Relaxed structures: W3Os on amorphous HfSiO4

The learned potential PET-MAD made the oxide and the electrode by melting and quenching. DFT then relaxed the atoms toward forces of 0.1 eV/Å.

A periodic stack of oxide and electrode (Hf19O76Os20Si19W59), relaxed in r2SCAN:
193
Lattice="10.5 0 0 0 10.5 0 0 0 26.9554" pbc="T T T"
O 6.843 4.825 0.226
Si 2.478 9.332 0.291
O 4.882 3.139 0.42
Si 3.299 3.487 0.384
Si 6.096 6.267 0.367
O 2.965 7.791 0.398
Si 6.512 3.261 0.497
O 2.878 5.05 0.634
O 7.096 7.393 0.882
Si 9.921 9.945 0.855
O 10.293 6.079 0.978
O 6.098 10.139 0.994
O 1.046 9.577 1.075
Si 3.368 6.463 1.321
O 3.363 10.28 1.365
O 4.949 6.257 1.518
O 10.038 0.831 1.719
O 2.628 2.625 1.655
O 9.109 8.85 1.655
O 10.2 3.369 1.763
O 7.201 2.785 1.863
Si 4.861 10.328 2.066
Hf 7.254 8.743 2.286
Hf 1.347 0.602 2.745
Hf 0.01 5.043 2.681
Hf 8.862 2.365 2.811
O 2.728 6.642 2.767
O 5.012 1.153 2.944
O 5.092 9.039 3.035
Si 2.821 3.142 3.209
O 7.871 0.113 3.261
O 1.59 4.112 3.616
O 4.027 4.079 3.603
O 1.457 9.549 3.833
O 9.095 4.246 3.883
O 6.918 7.583 3.901
O 2.701 1.697 3.992
O 0.028 1.448 4.098
O 0.75 6.325 4.364
Hf 2.925 5.66 4.53
Si 7.715 0.515 4.821
O 7.905 2.163 4.779
Hf 4.668 1.223 4.892
O 4.856 6.183 4.908
Hf 5.006 8.224 5.051
O 6.267 0.036 5.327
Si 7.424 6.995 5.345
O 8.971 7.398 5.291
O 3.819 9.95 5.501
O 7.226 5.398 5.639
Si 10.376 6.722 5.643
O 8.992 0.029 5.717
Si 10.295 1.019 5.669
O 5.356 2.831 5.701
Hf 1.939 9.257 5.702
O 3.097 7.509 5.885
Hf 8.553 3.835 5.973
O 3.24 4.601 6.338
O 6.449 7.827 6.334
O 1.051 0.352 6.377
Hf 5.348 4.597 6.444
O 10.003 5.317 6.404
O 9.985 2.382 6.506
O 0.688 7.82 6.509
W 2.26 6.963 7.901
W 2.951 4.529 8.341
W 0.231 5.328 8.338
W 9.541 2.199 8.498
Os 7.632 3.632 8.671
Os 5.243 3.39 9.143
W 3.201 2.059 9.513
Os 1.889 0.005 9.696
Os 4.864 0.073 9.844
W 0.944 3.315 9.807
W 10.345 7.837 9.781
Os 2.888 8.267 9.804
W 4.453 5.936 9.897
Os 9.982 0.36 10.165
W 7.239 1.166 10.332
W 9.241 4.934 10.285
W 1.575 6.039 10.62
W 7.349 6.55 10.56
Os 8.126 9.041 10.652
W 5.44 8.218 10.927
W 6.565 3.82 11.298
W 9.188 2.509 11.423
W 3.333 4.251 11.644
W 4.742 1.946 11.667
W 1.548 1.531 11.851
W 1.083 8.921 11.961
W 3.474 10.011 12.002
W 9.728 6.982 12.077
Os 3.342 7.22 12.171
Os 6.318 10.233 12.279
W 0.469 4.245 12.37
Os 5.687 5.917 12.444
W 9.192 10.411 12.715
W 8.238 4.741 13.102
W 7.508 7.82 13.142
W 7.331 1.862 13.414
W 1.354 6.284 13.635
Os 10.095 2.36 13.918
Os 2.436 3.211 13.935
Os 5.346 3.425 14.008
W 5.11 8.288 13.996
W 4.535 0.753 14.085
W 1.6 0.545 14.185
W 3.82 5.614 14.292
Os 2.61 8.6 14.407
W 10.32 8.774 14.408
W 9.078 6.496 14.918
W 7.233 9.968 14.886
W 6.378 5.782 15.043
W 10.487 4.39 15.435
Os 7.855 3.723 15.559
W 9.39 0.655 15.717
W 6.446 1.731 16.157
W 3.632 2.052 16.161
Os 2.529 4.605 16.22
W 1.212 7.007 16.317
W 4.612 9.916 16.33
W 4.047 7.155 16.446
W 6.778 7.867 16.381
W 1.054 2.116 16.559
W 1.464 9.78 16.557
W 5.014 4.214 16.868
W 9.387 8.573 16.905
Os 9.354 2.798 17.511
W 8.911 5.814 17.516
Os 7.08 10.102 17.836
Os 0.696 4.812 18.017
Os 3.033 0.176 18.243
W 10.154 0.16 18.237
W 7.101 3.588 18.369
W 6.134 6.227 18.406
W 5.21 1.64 18.467
W 3.303 5.827 18.521
W 1.675 8.058 18.507
W 4.83 8.606 18.515
W 2.67 2.985 18.62
W 7.977 7.988 19.022
W 7.9 1.255 19.3
W 4.742 4.015 19.76
Hf 10.213 3.311 19.992
O 8.253 3.932 20.291
O 9.753 1.195 20.486
O 1.719 2.53 20.497
Si 7.451 5.404 20.49
O 9.02 8.31 20.63
O 6.071 4.927 21.34
O 7.586 0.643 21.531
O 3.823 3.597 21.604
O 8.452 5.997 21.666
Si 2.536 2.631 21.937
Si 9.228 7.391 21.948
Si 9.162 1.017 22.019
O 0.278 7.092 22.353
O 5.686 2.152 22.594
Si 6.411 0.752 22.722
O 9.12 2.477 22.718
O 2.942 1.291 22.788
O 5.34 10.052 22.764
O 1.543 3.488 22.901
Hf 5.465 4.074 22.972
O 9.838 10.428 22.951
O 8.491 8.121 23.202
O 1.747 9.365 23.427
O 6.176 6.982 23.65
Hf 1.567 7.356 23.813
Hf 3.617 10.171 23.814
O 4.195 5.279 23.98
O 7.34 0.898 24.11
O 7.056 4.039 24.127
O 3.666 7.857 24.146
Si 7.488 7.653 24.37
Si 4.791 6.703 24.452
Hf 8.408 2.797 24.598
Hf 0.286 10.205 24.671
Hf 1.119 3.497 24.794
O 0.169 1.706 24.914
O 1.241 5.623 24.916
O 0.292 7.996 25.189
O 6.978 8.909 25.25
O 4.748 0.338 25.343
O 8.252 6.624 25.346
O 9.721 4.155 25.389
O 2.267 9.989 25.801
Hf 6.542 0.167 25.902
O 2.616 3.022 25.979
Hf 10.032 6.158 26.003
O 5.228 6.627 26.007
O 7.176 2.233 26.323
O 9.467 10.172 26.3

A periodic stack of oxide and electrode (Hf19O76Os20Si19W59), relaxed in r2SCAN:
193
Lattice="10.5 0 0 0 10.5 0 0 0 26.3405" pbc="T T T"
Si 9.66 6.464 0.065
O 6.403 1.035 0.226
Hf 6.01 3.059 0.273
O 5.978 6.517 0.299
Si 2.078 6.827 0.282
O 4.301 10.161 0.266
O 9.241 8.022 0.426
O 9.377 0.357 0.616
O 6.598 9.021 0.767
O 2.112 8.332 0.892
O 4.409 4.406 1.038
Si 5.702 10.349 1.093
Hf 2.549 0.101 1.236
Si 6.107 7.615 1.476
O 9.538 5.817 1.586
O 3.231 1.866 1.662
O 0.793 3.5 1.672
O 2.289 5.941 1.692
O 6.904 3.65 1.977
Hf 2.659 3.727 2.068
O 4.648 7.758 2.122
Si 9.69 0.465 2.208
O 0.823 0.243 2.521
O 7.271 7.243 2.497
O 5.583 0.071 2.669
Hf 9.618 3.872 2.684
Hf 9.116 7.662 2.738
O 9.257 1.9 2.8
Hf 2.788 7.525 2.885
O 9.058 9.621 2.898
O 3.03 9.605 3.146
Si 6.665 4.137 3.521
O 5.61 5.392 3.595
O 0.806 7.765 3.615
O 3.063 3.655 3.983
O 8.129 4.665 4.005
O 0.347 4.429 4.128
O 6.152 2.905 4.401
Hf 5.063 9.749 4.424
O 3.536 6.705 4.502
Hf 1.591 10.236 4.513
O 5.79 7.97 4.622
Si 5.133 6.479 4.699
O 9.151 7.154 4.8
O 1.776 1.583 4.994
Si 0.194 7.584 5.196
Si 2.737 2.847 5.335
O 6.26 0.189 5.643
O 3.337 9.894 5.588
Si 0.531 4.747 5.689
O 0.499 9.082 5.722
O 0.936 6.321 5.899
O 5.674 5.917 6.137
Hf 6.142 2.148 6.235
O 4.06 2.402 6.158
O 1.733 3.775 6.319
O 9.622 4.487 6.432
Hf 7.924 5.815 6.436
O 7.271 3.834 6.803
W 3.664 9.96 7.576
W 6.249 9.922 7.811
W 8.988 3.073 7.933
Os 8.936 0.532 7.966
W 4.856 6.074 8.055
Os 8.875 8.06 8.165
W 4.214 1.863 8.5
W 1.581 2.835 8.498
W 6.308 3.904 8.699
Os 3.206 7.92 8.895
W 6.515 7.643 9.122
W 0.933 6.741 9.2
W 0.403 9.406 9.168
W 6.999 1.405 9.295
W 8.68 5.92 9.336
Os 2.426 0.341 9.649
W 3.395 4.54 9.558
W 10.28 1.498 9.893
Os 0.322 4.313 9.925
W 5.038 9.787 10.218
W 8.187 9.808 10.279
W 8.325 3.536 10.521
Os 6.245 5.247 10.827
W 5.004 2.479 10.858
W 4.27 6.871 10.962
W 9.724 7.732 10.97
W 2.13 8.437 11.319
W 2.089 2.637 11.395
Os 8.449 1.416 11.837
W 1.4 5.621 11.814
W 6.996 7.97 11.805
W 3.29 0.357 12.129
W 0.465 10.455 12.107
Os 3.995 4.581 12.197
W 8.694 5.585 12.263
W 6.184 0.347 12.469
W 10.181 3.115 12.699
W 6.606 3.394 12.777
W 4.576 8.631 12.853
Os 8.723 9.546 13.049
Os 0.304 7.738 13.278
W 6.037 6.302 13.448
Os 4.163 2.327 13.535
W 2.967 6.547 13.677
W 2.138 3.941 14.032
Os 2.292 9.174 14.083
W 1.666 1.252 14.242
W 0.032 5.373 14.36
W 8.302 1.244 14.475
W 8.585 7.219 14.554
W 7.932 4.301 14.675
W 4.562 0.075 14.771
W 6.656 8.937 14.762
W 4.768 4.678 14.916
W 10.383 9.824 15.164
W 6.051 2.495 15.506
W 10.3 2.681 15.575
W 4.25 7.754 15.618
W 1.12 7.402 15.953
W 3.054 2.683 16.122
W 6.497 6.365 16.383
W 2.633 9.943 16.594
Os 6.863 0.219 16.671
Os 1.093 4.693 16.747
W 9.126 5.311 16.792
W 3.383 5.637 16.911
W 8.405 8.493 16.937
Os 9.29 0.579 17.091
Os 7.961 2.927 17.094
Os 4.561 1.012 17.264
W 1.136 1.383 17.455
W 5.408 8.833 17.671
W 5.256 3.723 17.805
W 0.408 8.826 17.843
Os 2.958 7.784 18.256
Os 5.609 6.031 18.58
W 0.784 6.274 18.673
Os 8.765 6.627 18.692
W 7.446 4.256 19.135
Si 3.518 1.674 19.151
O 1.878 1.743 19.496
O 4.501 8.941 19.505
O 4.15 3.181 19.606
Si 3.13 6.745 20.27
O 4.182 0.931 20.566
O 1.8 5.729 20.577
O 7.177 2.992 20.756
O 4.59 6.092 20.789
O 9.956 1.552 21.237
Hf 5.173 2.644 21.32
Hf 4.056 9.578 21.344
Hf 1.345 1.743 21.521
O 2.983 7.714 21.717
O 0.992 3.66 21.932
O 1.966 10.248 21.888
Si 1.179 5.199 22.024
O 8.051 10.229 21.957
Hf 8.246 1.687 22.113
O 6.996 5.878 22.056
O 5.799 8.943 22.098
Si 5.426 5.835 22.173
O 10.39 6.039 22.433
O 3.377 2.494 22.477
O 5.073 4.287 22.506
O 6.059 1.454 22.75
Si 7.264 9.105 22.784
O 2.43 5.524 23.114
Hf 8.611 5.892 23.233
O 8.188 7.856 23.225
O 8.649 3.64 23.316
Si 3.103 7.046 23.254
O 4.694 6.71 23.367
O 1.091 1.499 23.626
O 3.843 10.181 23.612
Hf 1.72 9.977 23.865
Hf 3.708 3.642 24.023
O 8.548 1.268 24.208
O 2.307 8.043 24.181
Hf 5.378 0.512 24.412
O 6.967 9.686 24.364
O 10.372 9.49 24.453
Si 8.79 2.798 24.721
Si 1.137 2.154 25.122
O 4.67 2.23 25.107
O 5.287 4.613 25.106
O 8.797 5.861 25.207
O 2.197 3.353 25.267
O 10.219 2.825 25.475
Hf 8.806 9.714 25.486
O 7.681 3.319 25.739
O 1.653 0.738 25.849
O 3.387 6.325 25.771
O 0.715 6.394 25.918
Si 4.738 5.577 26.268

A periodic stack of oxide and electrode (Hf19O76Os20Si19W59), relaxed in r2SCAN:
193
Lattice="10.5 0 0 0 10.5 0 0 0 27.0947" pbc="T T T"
O 9.048 3.537 0.097
O 10.206 8.593 0.097
Hf 1.576 9.186 0.111
O 3.71 9.85 0.103
O 1.742 3.232 0.537
Si 8.661 8.77 0.471
O 8.253 10.341 0.741
O 1.137 0.432 0.754
O 5.514 7.722 0.773
Hf 7.341 4.117 0.857
O 4.165 1.732 1.104
Hf 10.408 4.385 1.184
O 2.531 7.745 1.464
O 7.018 2.091 1.806
O 8.372 7.973 1.841
Si 7.42 0.497 1.947
Hf 1.969 1.762 1.899
Hf 4.52 8.886 1.952
O 5.55 4.297 2.133
O 8.597 5.043 2.074
O 5.963 10.337 2.293
O 0.35 6.235 2.356
O 0.178 2.767 2.503
O 3.018 10.252 2.588
Si 1.636 7.173 2.728
Hf 5.106 2.38 2.925
O 8.445 0.359 3.276
O 3.152 2.815 3.296
Hf 8.93 6.79 3.282
O 0.955 8.623 3.252
O 4.657 7.669 3.527
Hf 5.388 5.691 3.705
Si 1.939 9.848 3.739
O 1.25 0.819 3.871
O 7.152 6.257 3.933
O 2.442 6.43 3.917
Hf 9.995 1.972 4.278
O 5.797 3.671 4.526
O 8.742 8.399 4.609
O 4.705 1.383 4.699
O 8.292 2.848 4.668
Si 8.448 9.979 4.699
O 9.703 5.611 4.977
O 2.72 9.419 5.036
Hf 2.808 2.364 5.346
O 0.817 3.032 5.263
O 6.97 10.026 5.359
O 9.557 0.324 5.544
Si 6.991 3.225 5.539
Hf 3.482 7.652 5.479
O 4.956 6.116 5.633
O 3.006 4.302 5.703
Hf 1.143 5.079 5.942
O 1.666 7.046 6.247
O 7.383 4.586 6.34
Si 8.789 5.364 6.301
Hf 5.323 0.411 6.442
O 5.019 8.829 6.38
O 6.668 2.07 6.627
Hf 7.122 8.287 6.641
O 3.303 0.917 6.764
O 8.454 6.763 6.989
O 9.86 4.498 7.189
W 4.888 5.826 7.596
Os 2.834 4.197 7.866
W 9.458 10.001 7.895
W 1.485 7.752 8.102
Os 2.178 10.182 8.338
W 4.663 8.213 8.397
W 3.68 1.943 8.512
W 9.433 7.636 8.616
W 6.474 1.706 8.824
W 8.986 3.388 8.809
W 0.766 1.889 8.976
Os 7.095 9.407 8.966
W 0.673 4.954 9.099
Os 5.108 4.089 9.319
W 6.5 6.586 9.608
W 3.116 6.213 9.772
Os 4.826 10.434 9.85
Os 8.584 0.962 10.063
W 0.178 9.932 10.159
W 2.769 8.867 10.405
W 2.635 3.542 10.518
W 9.183 5.518 10.698
W 7.232 3.678 10.801
W 0.651 7.331 10.816
W 2.307 1.015 10.859
W 8.257 8.213 10.983
W 10.213 2.856 11.1
W 5.032 2.142 11.301
W 5.33 7.893 11.519
W 4.657 5.17 11.689
W 6.689 10.34 11.739
W 1.222 4.953 12.196
Os 7.173 5.944 12.281
Os 3.937 10.169 12.419
W 2.928 7.239 12.537
W 7.962 1.891 12.671
W 9.377 9.947 12.673
W 9.779 6.97 12.983
W 1.423 9.534 13.008
Os 0.848 1.707 13.126
Os 3.292 2.857 13.059
W 9.192 4.099 13.302
W 6.027 3.94 13.543
Os 7.298 8.228 13.565
Os 5.511 1.364 13.793
Os 3.054 5.165 14.08
W 5.239 6.503 14.428
W 4.945 9.052 14.516
W 3.1 0.8 14.715
Os 7.549 10.498 14.701
W 8.069 5.982 14.825
W 9.56 1.562 14.953
W 1.44 3.214 15.146
W 0.595 5.904 15.089
Os 2.483 7.969 15.1
W 9.747 8.402 15.225
W 7.218 2.752 15.503
Os 4.354 3.227 15.694
W 0.926 10.338 15.822
Os 9.444 4.069 16.036
W 5.483 0.479 16.348
W 7.155 8.283 16.282
W 6.313 5.133 16.594
W 3.023 5.264 16.611
W 4.655 7.302 17.063
W 3.32 9.511 17.077
W 8.253 0.669 17.189
W 2.822 1.784 17.227
W 1.254 7.447 17.23
Os 0.075 2.09 17.36
W 9.149 6.354 17.478
Os 9.667 8.881 17.709
W 5.753 2.398 17.894
W 0.766 4.643 17.917
W 8.265 3.212 18.13
W 1.106 0.009 18.327
W 6.002 9.425 18.325
Os 6.723 6.758 18.468
W 4.129 0.619 19.065
O 0.696 4.532 19.804
Si 8.848 5.679 20.009
O 8.331 3.981 20.16
O 6.905 9.614 20.327
O 7.403 6.492 20.517
O 2.867 3.502 20.693
O 5.83 3.738 20.997
O 4.929 0.728 21.102
O 7.483 1.667 21.127
Si 1.621 4.437 21.1
Si 6.538 0.376 21.282
Si 7.355 3.282 21.276
O 9.587 5.744 21.527
Hf 4.351 2.661 21.581
O 2.124 5.904 21.562
Hf 7.117 8.073 21.686
O 0.887 3.707 22.379
O 1.941 8.427 22.429
O 5.527 7.499 22.62
O 6.809 10.154 22.745
O 7.714 3.666 22.792
Si 1.961 6.867 22.842
O 8.716 7.833 22.773
Si 9.483 6.413 23.01
O 1.854 1.353 23.143
O 3.337 3.479 23.315
O 5.416 2.068 23.374
Si 1.766 2.93 23.49
O 0.517 6.532 23.572
Hf 2.283 9.954 23.602
O 5.678 5.186 23.814
O 3.304 6.597 23.793
Si 4.926 6.709 23.876
O 4.185 9.825 23.894
Si 7.274 4.543 24.08
O 8.47 5.639 24.106
Hf 5.696 0.367 24.338
Hf 4.69 3.432 24.88
O 1.328 3.293 24.992
O 6.745 3.578 25.299
O 5.446 7.335 25.266
O 1.623 9.387 25.268
O 4.02 1.637 25.575
O 3.458 4.469 25.999
O 5.955 0.392 26.338
Si 1.89 4.154 26.276
O 7.671 8.187 26.398
Si 6.377 7.217 26.613
O 0.881 5.314 26.736
Si 4.464 0.76 26.911
O 6.821 5.697 26.881
